Relaxed point defects in AlMg4Ag2In2LiS10 (C2)

Each is one defect in a periodic cell, named by the atoms that it adds and removes. Nearby atoms may have rearranged, and its site needn't be the most stable one. Unless it was free, the lattice is the bulk crystal's, which may come from another functional.

One S vacancy (Ag6Al3In6Li3Mg12S29, charge +2), loosely relaxed in r2SCAN:
59
Lattice="6.2644 8.6255 -0.0193 6.2644 -8.6255 -0.0193 -0.3391 0 -12.6619" pbc="T T T"
S 7.762 -4.124 -12.201
S 7.74 1.628 -12.185
S 1.425 -1.372 -12.14
Mg 3.616 -0.411 -12.135
Mg 9.67 -2.751 -11.501
Mg 9.747 2.884 -11.498
S 5.242 4.243 -11.039
S 5.343 -7.333 -10.917
S 5.378 -1.541 -10.928
Ag 6.786 -5.418 -10.315
Ag 7.28 0.102 -10.219
Ag 7.239 5.619 -10.182
S 9.132 -1.485 -9.527
S 9.188 4.174 -9.514
In 4.777 -2.952 -8.861
In 11.038 -0.077 -8.865
In 5.411 3.438 -8.747
S 6.683 -4.299 -8.157
S 6.69 1.514 -8.222
S 6.628 7.079 -8.249
Mg 8.491 -2.81 -7.595
Mg 8.651 2.811 -7.54
Mg 2.071 -0.353 -7.144
S 4.19 -1.418 -7.017
S 10.532 1.415 -6.998
S 4.149 4.406 -6.967
Li 6.109 -5.762 -6.304
Li 6.074 0.033 -6.328
Li 6.072 5.753 -6.246
S 7.993 -1.367 -5.698
S 8.015 4.33 -5.724
S 1.742 1.451 -5.634
Mg 3.687 -2.913 -5.081
Mg 9.945 -0.028 -5.099
Mg 3.684 2.841 -5.105
S 5.519 -4.318 -4.473
S 5.495 1.414 -4.472
S 5.552 7.22 -4.471
In 7.379 -2.899 -3.865
In 7.397 2.789 -3.884
In 1.123 -0.018 -3.719
S 3.032 -1.506 -3.159
S 9.314 1.39 -3.216
S 3.021 4.27 -3.236
Ag 4.918 -5.689 -2.452
Ag 4.913 5.788 -2.506
Ag 4.899 0.05 -2.423
S 6.868 -1.507 -1.762
S 6.824 4.178 -1.821
S 6.879 -7.255 -1.706
Mg 2.41 -2.932 -1.299
Mg 8.75 0.056 -1.291
Mg 2.469 2.956 -1.302
S 10.728 -1.232 -0.586
S 4.457 -4.09 -0.51
S 4.418 1.678 -0.498
Al 6.295 2.849 -0.07
Al 6.303 -2.886 -0.041
Al 6.278 8.594 -0.023

One S vacancy (Ag6Al3In6Li3Mg12S29, charge -2), loosely relaxed in r2SCAN:
59
Lattice="6.2644 8.6255 -0.0193 6.2644 -8.6255 -0.0193 -0.3391 0 -12.6619" pbc="T T T"
Al 5.978 -2.872 -12.673
Al 5.996 -8.168 -12.613
Al 6.003 2.903 -12.624
S 1.423 -1.148 -12.168
S 7.776 -4.081 -12.124
S 7.824 1.668 -12.086
Mg 3.437 0.044 -11.463
Mg 10.069 2.75 -11.487
Mg 9.729 -2.708 -11.401
S 5.324 -1.507 -10.951
S 5.328 4.261 -10.925
Ag 6.365 -6.618 -10.565
Ag 7.36 5.887 -10.162
Ag 7.335 -0.016 -10.141
S 2.733 1.39 -9.583
S 9.198 4.148 -9.609
S 9.247 -1.463 -9.415
In 4.834 -3.037 -8.925
In 11.233 0.277 -8.916
In 4.662 2.816 -8.917
S 6.715 -4.487 -8.482
S 6.582 1.487 -8.232
S 6.666 7.107 -8.092
Mg 8.451 -2.944 -7.686
Mg 2.265 -0.106 -7.676
Mg 8.498 2.855 -7.601
S 4.224 -1.491 -7.075
S 4.103 4.297 -7.016
S 10.326 1.521 -6.783
Li 6.081 -5.775 -6.46
Li 6.095 -0.007 -6.375
Li 6.009 5.727 -6.313
S 1.792 1.421 -5.792
S 7.984 -1.476 -5.711
S 7.966 4.346 -5.681
Mg 3.673 -2.925 -5.147
Mg 9.877 -0.041 -5.061
Mg 3.646 2.85 -5.105
S 5.544 -4.325 -4.532
S 5.523 1.46 -4.487
S 5.475 7.175 -4.428
In 1.144 -0.058 -3.925
In 7.41 -2.948 -3.827
In 7.415 2.835 -3.813
S 3.039 -1.542 -3.225
S 3.093 4.281 -3.165
S 9.275 1.366 -3.124
Ag 4.974 -5.709 -2.471
Ag 4.916 0.023 -2.496
Ag 4.921 5.935 -2.288
S 7.009 -7.218 -1.957
S 6.905 -1.511 -1.761
S 6.887 4.253 -1.731
Mg 2.472 -2.766 -1.194
Mg 8.762 0.061 -1.159
Mg 2.519 2.967 -1.189
S 4.481 -4.084 -0.535
S 4.541 1.645 -0.52
S 10.813 -1.026 -0.395

One S vacancy (Ag6Al3In6Li3Mg12S29, charge +1, atomic moments summing to 0.6 μB), relaxed in r2SCAN:
59
Lattice="6.2644 8.6255 -0.0193 6.2644 -8.6255 -0.0193 -0.3391 0 -12.6619" pbc="T T T"
S 7.733 -4.123 -12.178
S 1.413 -1.355 -12.162
S 7.71 1.64 -12.214
Mg 3.602 -0.386 -12.102
Mg 9.697 -2.784 -11.508
Mg 9.715 2.884 -11.505
S 5.187 4.212 -11.115
S 5.321 -7.326 -10.932
S 5.375 -1.53 -10.935
Ag 6.756 -5.418 -10.281
Ag 7.298 0.148 -10.206
Ag 7.217 5.612 -10.238
S 9.151 -1.49 -9.54
S 9.213 4.168 -9.516
In 4.789 -2.957 -8.864
In 11.048 -0.081 -8.868
In 5.779 3.66 -8.598
S 6.686 7.151 -8.278
S 6.683 1.391 -8.151
S 6.697 -4.279 -8.133
Mg 8.534 -2.811 -7.58
Mg 8.62 2.73 -7.572
Mg 2.108 -0.288 -7.151
S 4.184 -1.435 -7.008
S 10.555 1.42 -6.995
S 4.088 4.385 -6.905
Li 6.126 -5.753 -6.304
Li 6.062 0.013 -6.311
Li 6.043 5.744 -6.291
S 7.986 -1.36 -5.682
S 8.024 4.299 -5.746
S 1.742 1.463 -5.592
Mg 3.674 -2.935 -5.098
Mg 9.949 -0.034 -5.113
Mg 3.684 2.872 -5.079
S 5.523 -4.315 -4.474
S 5.477 1.405 -4.46
S 5.547 7.202 -4.481
In 7.395 -2.909 -3.868
In 7.392 2.771 -3.913
In 1.111 -0.035 -3.721
S 9.273 -4.363 -3.198
S 3.014 -1.531 -3.176
S 9.313 1.379 -3.228
Ag 4.903 -5.68 -2.463
Ag 4.922 5.784 -2.498
Ag 4.893 0.011 -2.438
S 6.835 4.169 -1.865
S 6.865 -1.519 -1.764
S 6.858 -7.255 -1.716
Mg 2.393 -2.934 -1.302
Mg 8.728 0.065 -1.294
Mg 2.447 2.947 -1.259
S 10.705 -1.22 -0.595
S 4.44 -4.086 -0.515
S 4.404 1.65 -0.548
Al 6.252 2.878 -0.089
Al 6.287 -2.882 -0.036
Al 6.255 8.6 -0.033

One S vacancy (Ag6Al3In6Li3Mg12S29, charge -1, atomic moments summing to 0.5 μB), loosely relaxed in r2SCAN:
59
Lattice="6.2644 8.6255 -0.0193 6.2644 -8.6255 -0.0193 -0.3391 0 -12.6619" pbc="T T T"
Al 5.988 -2.893 -12.672
Al 6.047 -8.307 -12.55
Al 5.999 2.901 -12.636
S 7.749 -4.153 -12.093
S 1.485 -1.19 -12.133
S 7.824 1.664 -12.113
Mg 9.714 -2.757 -11.428
Mg 3.48 0.05 -11.434
Mg 9.954 2.83 -11.446
S 5.339 -1.531 -10.944
S 5.324 4.254 -10.927
Ag 6.386 -6.569 -10.531
Ag 7.308 0.015 -10.165
Ag 7.298 5.863 -10.153
S 2.722 1.401 -9.568
S 9.162 4.187 -9.57
S 9.227 -1.46 -9.46
In 11.166 0.199 -8.976
In 4.83 -3.026 -8.907
In 4.665 2.819 -8.91
S 6.706 -4.506 -8.499
S 6.579 1.479 -8.234
S 6.637 7.198 -8.138
Mg 8.454 -2.954 -7.692
Mg 2.274 -0.064 -7.633
Mg 8.476 2.858 -7.6
S 4.21 -1.483 -7.067
S 4.113 4.312 -7.021
S 10.368 1.5 -6.922
Li 6.099 -5.765 -6.45
Li 6.088 -0.007 -6.372
Li 6.021 5.762 -6.326
S 7.991 -1.472 -5.739
S 1.783 1.43 -5.724
S 7.973 4.351 -5.689
Mg 3.669 -2.91 -5.131
Mg 9.893 -0.033 -5.13
Mg 3.656 2.867 -5.096
S 5.546 -4.312 -4.538
S 5.519 1.458 -4.488
S 5.485 7.205 -4.428
In 7.419 -2.937 -3.841
In 1.142 -0.045 -3.848
In 7.4 2.843 -3.821
S 3.044 -1.527 -3.2
S 9.284 1.369 -3.188
S 3.101 4.298 -3.162
Ag 4.969 -5.717 -2.506
Ag 4.946 0.022 -2.49
Ag 4.929 5.943 -2.301
S 6.982 -7.215 -1.84
S 6.929 -1.528 -1.753
S 6.887 4.255 -1.737
Mg 2.494 -2.799 -1.2
Mg 8.78 0.076 -1.207
Mg 2.548 2.967 -1.203
S 4.499 -4.121 -0.533
S 4.545 1.634 -0.517
S 10.815 -1.031 -0.381

One Mg vacancy (Ag6Al3In6Li3Mg11S30, charge -2), relaxed in r2SCAN:
59
Lattice="6.2644 8.6255 -0.0193 6.2644 -8.6255 -0.0193 -0.3391 0 -12.6619" pbc="T T T"
Al 5.927 8.571 -12.679
Al 5.928 -2.88 -12.622
S 7.73 -4.16 -12.163
S 7.723 1.657 -12.166
S 1.427 -1.225 -12.145
Mg 9.71 -2.861 -11.468
Mg 9.699 2.934 -11.465
S 5.293 -7.273 -10.953
S 5.296 -1.521 -10.978
S 5.328 4.245 -10.925
Ag 7.187 -0.009 -10.228
Ag 7.287 5.839 -10.239
Ag 7.334 -5.761 -10.136
S 2.933 1.299 -9.581
S 2.919 -4.367 -9.487
S 9.174 -1.508 -9.515
In 4.84 -2.859 -8.96
In 11.089 -0.053 -8.909
In 4.719 2.745 -8.912
S 6.671 -4.283 -8.191
S 6.694 1.47 -8.22
S 6.693 7.213 -8.174
Mg 2.308 0.038 -7.657
Mg 8.549 -2.906 -7.6
Mg 8.53 2.88 -7.61
S 4.189 -1.422 -7.025
S 10.437 1.446 -7.032
S 4.199 4.319 -7.015
Li 6.098 -5.755 -6.364
Li 6.104 0.002 -6.387
Li 6.094 5.75 -6.35
S 8.016 -1.443 -5.683
S 1.748 1.446 -5.68
S 8.02 4.333 -5.688
Mg 3.667 -2.864 -5.127
Mg 9.919 -0.014 -5.129
Mg 3.658 2.867 -5.121
S 5.502 -4.302 -4.502
S 5.515 1.451 -4.516
S 5.506 7.203 -4.482
In 7.393 -2.945 -3.808
In 1.144 -0.051 -3.804
In 7.371 2.848 -3.818
S 3.047 -1.504 -3.19
S 9.258 1.354 -3.206
S 3.012 4.203 -3.167
Ag 4.915 -5.723 -2.495
Ag 4.923 5.767 -2.475
Ag 4.928 0.121 -2.425
S 6.85 -7.285 -1.771
S 6.86 -1.547 -1.76
S 6.907 4.249 -1.759
Mg 2.482 -2.752 -1.16
Mg 8.685 0.053 -1.229
Mg 2.536 2.833 -1.177
S 10.663 -1.242 -0.558
S 4.461 -4.131 -0.542
S 4.479 1.626 -0.482
Al 6.21 2.876 -0.03

One Mg vacancy (Ag6Al3In6Li3Mg11S30, charge -1, atomic moments summing to 0.7 μB), relaxed in r2SCAN:
59
Lattice="6.2644 8.6255 -0.0193 6.2644 -8.6255 -0.0193 -0.3391 0 -12.6619" pbc="T T T"
Al 5.915 -2.871 -12.622
S 7.719 -4.155 -12.154
S 1.433 -1.211 -12.132
S 7.725 1.644 -12.148
Mg 9.705 -2.851 -11.47
Mg 9.706 2.93 -11.47
S 5.303 -7.27 -10.952
S 5.291 -1.521 -10.964
S 5.333 4.246 -10.936
Ag 7.188 0 -10.215
Ag 7.286 5.854 -10.247
Ag 7.321 -5.714 -10.129
S 2.908 1.361 -9.609
S 9.166 -1.508 -9.514
S 9.169 4.252 -9.512
In 4.835 -2.881 -8.966
In 11.073 -0.047 -8.912
In 4.745 2.778 -8.906
S 6.681 -4.3 -8.179
S 6.671 1.456 -8.191
S 6.693 7.216 -8.199
Mg 2.323 0.012 -7.678
Mg 8.557 -2.897 -7.592
Mg 8.531 2.871 -7.607
S 4.193 -1.438 -7.037
S 10.434 1.441 -7.033
S 4.201 4.317 -7.011
Li 6.101 -5.787 -6.355
Li 6.093 -0.03 -6.358
Li 6.103 5.741 -6.362
S 8.014 -1.449 -5.674
S 1.769 1.428 -5.706
S 8.017 4.328 -5.691
Mg 3.668 -2.874 -5.127
Mg 9.917 -0.016 -5.128
Mg 3.642 2.874 -5.111
S 5.51 -4.308 -4.513
S 5.513 1.464 -4.482
S 5.513 7.199 -4.505
In 7.393 -2.95 -3.799
In 1.142 -0.054 -3.82
In 7.4 2.86 -3.805
S 3.048 -1.504 -3.184
S 9.269 1.356 -3.2
S 3.017 4.205 -3.151
Ag 4.923 -5.714 -2.502
Ag 4.928 5.784 -2.497
Ag 4.905 0.127 -2.449
S 6.851 -7.294 -1.775
S 6.854 -1.54 -1.755
S 6.897 4.254 -1.753
Mg 2.481 -2.759 -1.151
Mg 8.692 0.049 -1.23
Mg 2.51 2.835 -1.176
S 10.667 -1.249 -0.563
S 4.46 -4.132 -0.546
S 4.491 1.611 -0.497
Al 6.239 2.878 -0.026
Al 6.257 8.573 -0.02

One Al vacancy (Ag6Al2In6Li3Mg12S30, charge -3), loosely relaxed in r2SCAN:
59
Lattice="6.2644 8.6255 -0.0193 6.2644 -8.6255 -0.0193 -0.3391 0 -12.6619" pbc="T T T"
S 7.719 -4.189 -12.155
S 1.563 -1.238 -12.202
S 7.709 1.649 -12.168
Mg 9.678 -2.782 -11.54
Mg 3.429 -0.038 -11.504
Mg 9.763 2.865 -11.411
S 5.252 -7.284 -10.908
S 5.382 -1.558 -10.937
S 5.336 4.262 -10.933
Ag 7.386 5.923 -10.309
Ag 7.1 -5.795 -10.17
Ag 7.333 0.034 -10.207
S 9.187 -1.54 -9.472
S 2.928 1.364 -9.537
S 9.157 4.24 -9.473
In 11.089 0.027 -8.973
In 4.82 -2.956 -8.889
In 4.802 2.831 -8.921
S 6.714 -4.286 -8.163
S 6.683 1.456 -8.203
S 6.655 7.194 -8.202
Mg 8.563 -2.869 -7.567
Mg 2.248 -0.024 -7.639
Mg 8.558 2.839 -7.568
S 4.182 -1.421 -7.044
S 10.432 1.422 -6.971
S 4.199 4.309 -7.016
Li 6.094 -5.782 -6.351
Li 6.093 -0.003 -6.351
Li 6.097 5.77 -6.352
S 8.006 -1.421 -5.659
S 1.759 1.426 -5.735
S 7.994 4.307 -5.688
Mg 3.629 -2.871 -5.135
Mg 9.943 -0.029 -5.068
Mg 3.633 2.844 -5.134
S 5.476 -4.287 -4.535
S 5.505 1.457 -4.497
S 5.537 7.193 -4.501
In 7.371 -2.957 -3.813
In 7.388 2.831 -3.783
In 1.102 0.029 -3.735
S 3.002 -1.539 -3.233
S 9.259 1.359 -3.169
S 3.038 4.247 -3.229
Ag 5.075 -5.804 -2.529
Ag 4.853 0.034 -2.492
Ag 4.825 5.923 -2.387
S 6.94 -7.279 -1.801
S 6.806 -1.558 -1.765
S 6.858 4.26 -1.769
Mg 2.43 2.869 -1.295
Mg 2.515 -2.78 -1.164
Mg 8.76 -0.041 -1.2
S 4.471 -4.189 -0.547
S 10.627 -1.236 -0.5
S 4.482 1.651 -0.535
Al 6.265 -2.951 -0.02
Al 6.265 2.913 -0.02

One Al vacancy (Ag6Al2In6Li3Mg12S30, charge -2, atomic moments summing to 0.7 μB), loosely relaxed in r2SCAN:
59
Lattice="6.2644 8.6255 -0.0193 6.2644 -8.6255 -0.0193 -0.3391 0 -12.6619" pbc="T T T"
S 7.719 -4.188 -12.151
S 1.556 -1.232 -12.19
S 7.705 1.65 -12.161
Mg 9.673 -2.786 -11.505
Mg 3.448 -0.008 -11.498
Mg 9.75 2.865 -11.428
S 5.228 -7.324 -10.94
S 5.367 -1.555 -10.942
S 5.323 4.264 -10.937
Ag 7.342 5.922 -10.29
Ag 7.087 -5.821 -10.205
Ag 7.316 0.032 -10.206
S 9.171 -1.537 -9.466
S 2.916 1.369 -9.535
S 9.144 4.259 -9.508
In 11.062 0.026 -8.958
In 4.816 -2.95 -8.888
In 4.797 2.832 -8.907
S 6.692 -4.321 -8.191
S 6.678 1.458 -8.207
S 6.66 7.22 -8.214
Mg 8.54 -2.893 -7.571
Mg 2.268 -0.015 -7.622
Mg 8.543 2.856 -7.584
S 4.187 -1.432 -7.033
S 10.423 1.438 -6.985
S 4.194 4.318 -7.013
Li 6.095 -5.794 -6.351
Li 6.099 5.767 -6.361
Li 6.095 0.001 -6.35
S 8.002 -1.432 -5.665
S 1.77 1.439 -5.72
S 8.001 4.318 -5.691
Mg 3.655 -2.896 -5.128
Mg 9.927 -0.019 -5.084
Mg 3.65 2.858 -5.119
S 5.502 -4.324 -4.506
S 5.514 1.461 -4.493
S 5.537 7.211 -4.506
In 7.377 -2.95 -3.809
In 1.13 0.018 -3.755
In 7.397 2.835 -3.795
S 3.018 -1.541 -3.232
S 9.273 1.363 -3.169
S 3.052 4.262 -3.196
Ag 5.09 -5.824 -2.491
Ag 4.869 0.033 -2.499
Ag 4.849 5.934 -2.417
S 6.963 -7.321 -1.775
S 6.818 -1.554 -1.759
S 6.866 4.263 -1.765
Mg 2.445 2.866 -1.275
Mg 2.515 -2.785 -1.187
Mg 8.738 -0.009 -1.203
S 4.47 -4.184 -0.548
S 10.624 -1.242 -0.512
S 4.486 1.649 -0.541
Al 6.266 -2.943 -0.019
Al 6.266 2.914 -0.02

One In vacancy (Ag6Al3In5Li3Mg12S30, charge -3), relaxed in r2SCAN:
59
Lattice="6.2644 8.6255 -0.0193 6.2644 -8.6255 -0.0193 -0.3391 0 -12.6619" pbc="T T T"
Al 5.894 -2.836 -12.668
Al 12.178 -0.001 -12.675
Al 5.913 2.859 -12.674
S 7.714 -4.137 -12.207
S 7.73 1.64 -12.167
S 1.434 -1.254 -12.105
Mg 9.667 -2.855 -11.45
Mg 3.522 -0.032 -11.425
Mg 9.686 3.007 -11.357
S 5.322 -7.253 -10.957
S 5.316 -1.539 -11.02
S 5.298 4.222 -10.957
Ag 7.152 -0.049 -10.202
Ag 7.392 5.677 -10.123
Ag 7.257 -5.567 -10.015
S 3.036 -4.324 -9.461
S 9.186 -1.505 -9.514
S 2.903 1.368 -9.535
In 11.069 -0.02 -8.892
In 4.813 2.771 -8.873
S 6.731 1.464 -8.205
S 6.694 7.249 -8.229
S 6.585 -4.24 -8.121
Mg 8.449 -2.993 -7.65
Mg 8.582 2.958 -7.709
Mg 2.353 -0.028 -7.547
S 10.417 1.441 -7.015
S 4.231 4.328 -7.031
S 4.182 -1.291 -6.888
Li 6.078 -5.677 -6.432
Li 6.062 -0.049 -6.391
Li 6.139 5.762 -6.398
S 8.061 -1.447 -5.715
S 1.682 1.491 -5.661
S 8.033 4.336 -5.687
Mg 3.705 -2.811 -5.208
Mg 3.655 2.838 -5.172
Mg 9.934 -0.026 -5.143
S 5.471 -4.317 -4.467
S 5.52 1.46 -4.491
S 5.531 7.194 -4.493
In 7.378 -2.954 -3.911
In 7.402 2.84 -3.862
In 1.185 -0.072 -3.841
S 9.27 1.334 -3.202
S 3.021 4.206 -3.222
S 3.01 -1.566 -3.136
Ag 4.926 -5.747 -2.489
Ag 4.931 -0.001 -2.518
Ag 4.907 5.772 -2.504
S 6.877 -7.308 -1.763
S 6.898 -1.564 -1.826
S 6.866 4.22 -1.753
Mg 2.472 -2.847 -1.157
Mg 8.697 0.035 -1.233
Mg 2.465 2.914 -1.242
S 4.455 -4.153 -0.559
S 10.705 -1.256 -0.552
S 4.448 1.617 -0.555

One In vacancy (Ag6Al3In5Li3Mg12S30, charge -2, atomic moments summing to 0.7 μB), relaxed in r2SCAN:
59
Lattice="6.2644 8.6255 -0.0193 6.2644 -8.6255 -0.0193 -0.3391 0 -12.6619" pbc="T T T"
Al 5.883 -2.815 -12.655
Al 5.929 2.873 -12.672
Al -0.33 -0.013 -12.646
S 7.719 -4.115 -12.197
S 7.744 1.652 -12.161
S 1.45 -1.267 -12.098
Mg 9.7 -2.841 -11.47
Mg 3.517 -0.018 -11.427
Mg 9.703 3 -11.373
S 5.324 -7.275 -10.953
S 5.302 -1.541 -10.983
S 5.339 4.247 -10.944
Ag 7.128 -0.017 -10.219
Ag 7.282 -5.613 -10.114
Ag 7.469 5.641 -10.096
S 9.16 -1.49 -9.542
S 2.875 1.392 -9.511
S 3.143 -4.346 -9.43
In 11.08 -0.052 -8.89
In 4.808 2.809 -8.878
S 6.615 -4.367 -8.154
S 6.71 1.488 -8.211
S 6.704 7.209 -8.23
Mg 8.581 2.951 -7.696
Mg 8.41 -2.868 -7.649
Mg 2.39 -0.1 -7.557
S 4.112 4.343 -7.052
S 4.255 -1.384 -6.958
S 10.402 1.413 -7.023
Li 6.048 -0.01 -6.378
Li 6.089 5.742 -6.397
Li 6.011 -5.758 -6.337
S 8.011 -1.425 -5.697
S 1.705 1.453 -5.7
S 8.015 4.341 -5.7
Mg 3.689 -2.814 -5.203
Mg 3.634 2.849 -5.155
Mg 9.919 -0.034 -5.132
S 5.469 -4.31 -4.468
S 5.505 1.479 -4.491
S 5.518 7.189 -4.5
In 7.362 -2.938 -3.868
In 7.399 2.849 -3.86
In 1.163 -0.07 -3.842
S 3.019 -1.539 -3.157
S 9.269 1.345 -3.209
S 3.009 4.222 -3.214
Ag 4.929 -5.751 -2.485
Ag 4.93 0.031 -2.502
Ag 4.915 5.77 -2.503
S 6.886 -7.304 -1.765
S 6.89 -1.537 -1.803
S 6.875 4.228 -1.754
Mg 2.486 -2.836 -1.182
Mg 8.713 0.051 -1.234
Mg 2.468 2.922 -1.238
S 4.464 -4.146 -0.56
S 10.718 -1.248 -0.562
S 4.451 1.639 -0.53

One interstitial S atom (Ag6Al3In6Li3Mg12S31, charge -2), loosely relaxed in r2SCAN:
61
Lattice="6.2644 8.6255 -0.0193 6.2644 -8.6255 -0.0193 -0.3391 0 -12.6619" pbc="T T T"
Al 12.121 0.051 -12.675
Al 5.917 3.002 -12.62
S 7.655 -4.101 -12.194
S 1.416 -1.176 -12.131
S 7.91 2.132 -12.129
S 6.334 -0.629 -11.96
Mg 9.592 -2.778 -11.492
Mg 3.867 -0.172 -11.511
Mg 3.545 -5.102 -11.374
S 5.24 -7.167 -10.938
S 4.257 -2.631 -10.894
S 5.237 4.318 -10.878
Ag 7.356 -5.803 -10.277
Ag 7.409 5.758 -10.167
Ag 7.51 0.482 -10.054
S 2.999 1.23 -9.605
S 9.165 -1.451 -9.51
S 8.934 3.946 -9.103
In 11.059 0.005 -8.904
In 4.763 2.808 -8.894
In 4.62 -3.219 -8.556
S 6.713 -4.415 -8.229
S 6.664 7.226 -8.208
S 6.493 1.343 -8.007
Mg 8.51 -2.905 -7.679
Mg 2.308 -0.06 -7.629
Mg 8.372 2.617 -7.251
S 4.141 4.311 -7.031
S 4.106 -1.521 -6.852
S 10.417 1.342 -6.904
Li 6.114 -5.907 -6.441
Li 6.06 5.743 -6.36
Li 6.002 -0.144 -6.203
S 7.982 -1.493 -5.788
S 1.757 1.382 -5.708
S 7.892 4.276 -5.522
Mg 3.649 2.817 -5.147
Mg 3.562 -2.974 -4.965
Mg 9.827 -0.099 -5.007
S 5.433 -4.458 -4.71
S 5.475 7.17 -4.471
S 5.454 1.417 -4.445
In 7.311 -3.09 -4.014
In 1.098 -0.072 -3.804
In 7.284 2.798 -3.65
S 2.981 4.164 -3.252
S 2.984 -1.499 -3.121
S 9.101 1.236 -3.073
Ag 4.824 -5.877 -2.72
Ag 4.964 0 -2.397
Ag 4.715 5.857 -2.441
S 6.868 -1.7 -2.096
S 6.835 -7.27 -1.783
S 6.74 4.359 -1.738
Mg 2.463 -2.835 -1.152
Mg 2.438 2.941 -1.221
Mg 8.386 0.058 -0.96
S 4.532 -4.136 -0.914
S 10.606 -1.149 -0.523
S 4.461 1.726 -0.521
Al 6.195 -2.717 -0.04

One interstitial S atom (Ag6Al3In6Li3Mg12S31, charge -1, atomic moments summing to 0.7 μB), loosely relaxed in r2SCAN:
61
Lattice="6.2644 8.6255 -0.0193 6.2644 -8.6255 -0.0193 -0.3391 0 -12.6619" pbc="T T T"
Al 12.11 0.018 -12.699
Al 5.88 2.969 -12.66
S 7.639 -4.087 -12.18
S 7.83 1.953 -12.201
S 1.403 -1.196 -12.138
S 6.143 -0.7 -11.77
Mg 9.626 -2.815 -11.483
Mg 3.661 -0.043 -11.499
Mg 9.814 3.205 -11.437
S 5.267 -7.233 -10.932
S 5.272 4.289 -10.898
S 4.345 -2.369 -10.775
Ag 7.301 -5.764 -10.258
Ag 7.384 5.754 -10.196
Ag 7.631 0.454 -10.073
S 2.946 1.299 -9.553
S 9.192 -1.486 -9.505
S 9.022 3.993 -9.263
In 11.088 -0.041 -8.872
In 4.773 2.816 -8.879
In 4.67 -3.192 -8.498
S 6.725 -4.415 -8.186
S 6.698 7.189 -8.206
S 6.543 1.364 -8.067
Mg 8.525 -2.903 -7.645
Mg 2.303 -0.05 -7.603
Mg 8.414 2.674 -7.365
S 4.161 4.319 -7.018
S 10.432 1.375 -6.945
S 4.115 -1.497 -6.831
Li 6.113 -5.884 -6.382
Li 6.077 5.737 -6.35
Li 6.027 -0.104 -6.241
S 7.984 -1.465 -5.774
S 1.753 1.391 -5.688
S 7.933 4.278 -5.584
Mg 3.642 2.832 -5.133
Mg 3.57 -2.956 -4.956
Mg 9.854 -0.072 -5.047
S 5.442 -4.422 -4.637
S 5.457 1.423 -4.47
S 5.478 7.174 -4.489
In 7.331 -3.043 -3.995
In 1.095 -0.075 -3.805
In 7.307 2.793 -3.718
S 2.975 4.194 -3.238
S 2.978 -1.504 -3.105
S 9.132 1.25 -3.113
Ag 4.814 -5.834 -2.652
Ag 4.766 5.842 -2.469
Ag 4.923 0.039 -2.427
S 6.825 -1.664 -2.035
S 6.809 -7.279 -1.779
S 6.758 4.314 -1.76
Mg 2.43 -2.845 -1.161
Mg 2.387 2.956 -1.237
Mg 8.44 -0.004 -1.067
S 4.484 -4.153 -0.77
S 4.408 1.733 -0.551
S 10.601 -1.192 -0.535
Al 6.188 -2.753 -0.058

One interstitial Ag atom (Ag7Al3In6Li3Mg12S30, charge +1), relaxed in r2SCAN:
61
Lattice="6.2644 8.6255 -0.0193 6.2644 -8.6255 -0.0193 -0.3391 0 -12.6619" pbc="T T T"
S 7.727 -4.132 -12.176
S 1.475 -1.222 -12.158
S 7.722 1.628 -12.15
Mg 9.704 -2.85 -11.501
Mg 3.478 0.048 -11.468
Mg 9.694 2.928 -11.472
S 5.321 -7.239 -10.97
S 5.308 4.228 -10.956
S 5.317 -1.537 -10.945
Ag 7.328 5.684 -10.36
Ag 7.273 -5.703 -10.217
Ag 7.222 0.048 -10.201
S 9.111 -1.545 -9.553
S 2.926 1.391 -9.533
S 9.188 4.238 -9.502
In 10.983 -0.07 -9.042
In 4.835 -2.939 -8.874
In 4.815 2.84 -8.877
S 6.712 7.206 -8.358
S 6.695 -4.332 -8.205
S 6.676 1.455 -8.198
Mg 2.393 -0.022 -7.654
Mg 8.522 -2.895 -7.595
Mg 8.465 2.923 -7.585
S 10.354 1.42 -7.075
S 4.218 -1.446 -7.009
S 4.198 4.362 -7.03
Li 6.095 0.002 -6.352
Li 6.095 5.74 -6.354
Ag 6.096 8.618 -6.352
Li 6.093 -5.715 -6.349
S 7.972 -1.447 -5.695
S 7.992 4.361 -5.674
S 1.836 1.42 -5.627
Mg 3.669 -2.896 -5.111
Mg 9.797 -0.022 -5.05
Mg 3.726 2.923 -5.12
S 5.494 -4.332 -4.496
S 5.513 1.452 -4.504
S 5.477 7.208 -4.345
In 7.354 -2.939 -3.829
In 7.373 2.84 -3.828
In 1.206 -0.069 -3.661
S 3.078 -1.545 -3.153
S 9.264 1.392 -3.173
S 3.003 4.239 -3.204
Ag 4.913 -5.704 -2.483
Ag 4.965 0.045 -2.499
Ag 4.862 5.685 -2.344
S 6.876 -1.535 -1.76
S 6.87 -7.238 -1.734
S 6.884 4.229 -1.749
Mg 2.488 -2.849 -1.204
Mg 8.715 0.05 -1.236
Mg 2.497 2.93 -1.233
S 4.468 1.629 -0.553
S 4.464 -4.131 -0.526
S 10.718 -1.222 -0.545
Al 6.266 -8.616 -0.022
Al 6.266 -2.882 -0.023
Al 6.265 2.87 -0.022
